Relaxed structures from a DFT study of the gas-phase oxidative addition Ni(PF3)3 + Si2H6 → Ni(SiH3)2(PF3)3

They can include metastable forms and fragments. Learned potentials proposed many of the starting structures.

A free molecule (9 F, 6 H, 1 Ni, 3 P and 2 Si atoms, singlet), relaxed in ωB97X-D3(BJ):
21
pbc="F F F"
Ni -0.009 0.02 -0.003
F 1.472 0.02 -2.723
P 0.122 -0.337 -2.03
F -0.845 0.363 -3.038
F -0.051 -1.79 -2.579
F 1.446 1.033 2.536
P 1.539 0.961 0.981
F 2.996 0.41 0.854
F 1.88 2.461 0.704
F -1.485 -1.555 2.292
P -1.661 -0.627 1.048
F -2.645 0.391 1.709
F -2.706 -1.476 0.262
Si -1.017 2.032 -0.396
H -0.278 2.815 -1.421
H -2.409 1.852 -0.885
H -1.078 2.855 0.841
Si 1.003 -1.998 0.392
H 0.043 -3.124 0.244
H 1.561 -2.066 1.768
H 2.123 -2.239 -0.556

The reactants' complex (9 F, 6 H, 1 Ni, 3 P and 2 Si atoms, singlet), relaxed in ωB97X-D3(BJ):
21
pbc="F F F"
Ni 0.455 0.399 -0.345
F -1.007 -2.023 -1.86
P 0.334 -1.437 -1.302
F 0.827 -2.716 -0.548
F 1.193 -1.617 -2.601
F 1.349 -1.166 2.287
P 1.333 0.213 1.547
F 0.849 1.1 2.745
F 2.866 0.523 1.66
F 1.325 2.001 -2.946
P 1.757 1.562 -1.507
F 2.225 2.962 -0.988
F 3.162 0.978 -1.865
Si -1.96 0.68 -0.068
H -2.57 0.357 -1.379
H -0.631 1.541 -0.313
H -2.685 1.859 0.481
Si -2.175 -1.031 1.486
H -1.495 -0.613 2.739
H -1.544 -2.279 0.991
H -3.608 -1.293 1.784
